Crystal record: MgZnZr2P4O16 (C2/m)

MgZnZr2P4O16 was built from MgSnP2O8 (C2/m; itself a constructed crystal) by replacing 50% of the Mg by Zn in an ordered pattern, then replacing Sn by Zr.

Method
Structure relaxed by r2SCAN in the program VASP. Also run on that structure: the hybrid HSE06 (VASP). Relaxed separately: PBEsol (GPAW).

Computing times, on virtual CPUs of a shared Intel Xeon server
Method | k-points | One run
r2SCAN (VASP) | 4×3×4 | not given
PBEsol (GPAW) | 4×3×4 | 4.3 min on 8 CPUs
mBJ (VASP) | 4×3×4 | not given
mBEEF (VASP) | 4×3×4 | not given
HSE06 (VASP) | 3×2×3 | not given
One run is the wall time to compute the 24-atom cell from scratch, at fixed geometry with those k-points, plus any analysis of its bands, orbitals and charges, which differs between methods. Semilocal runs correct the energies, forces and stresses of HSE06 (VASP) for a coarse k-mesh, and a single run's time leaves them out.

The formation energy's elemental references include orthorhombic P. The HSE06 k-mesh is coarse, which can put its gap about 0.05 eV off.

Structure
data_MgZnZr2P4O16
_symmetry_space_group_name_H-M 'C2/m'
_symmetry_Int_Tables_number 12
_cell_length_a 15.188
_cell_length_b 5.336
_cell_length_c 8.031
_cell_angle_alpha 90
_cell_angle_beta 118.63
_cell_angle_gamma 90
loop_
_atom_site_label
_atom_site_fract_x
_atom_site_fract_y
_atom_site_fract_z
O1 0.0271 0 0.7926
O2 0.5317 0 0.2903
O3 0.7833 0 0.0323
O4 0.2801 0 0.5225
O5 0.136 0.2646 0.1743
O6 0.3742 0.2614 0.3326
Zn1 0 0 0
Mg1 0 0.5 0.5
P1 0.1209 0 0.7749
P2 0.6268 0 0.28
Zr1 0.2515 0 0.2478

Properties
Band gap (eV): r2SCAN gives 4.10, HSE06 gives 5.39, PBEsol gives 3.61
Formation energy (eV/atom): r2SCAN gives −2.824, PBEsol gives −2.575
Volume per atom (Å³): r2SCAN gives 11.90, PBEsol gives 12.01
Harmonic-mean electron mass (m_e): r2SCAN gives 1.794, PBEsol gives 1.612

In r2SCAN the gap is direct; the valence edge is mainly O p; the conduction edge is mainly Zr d.

Stability
At 0 K, the machine-learned potential SevenNet-0 finds it unstable, with imaginary vibration at the zone centre (down to 56i cm⁻¹).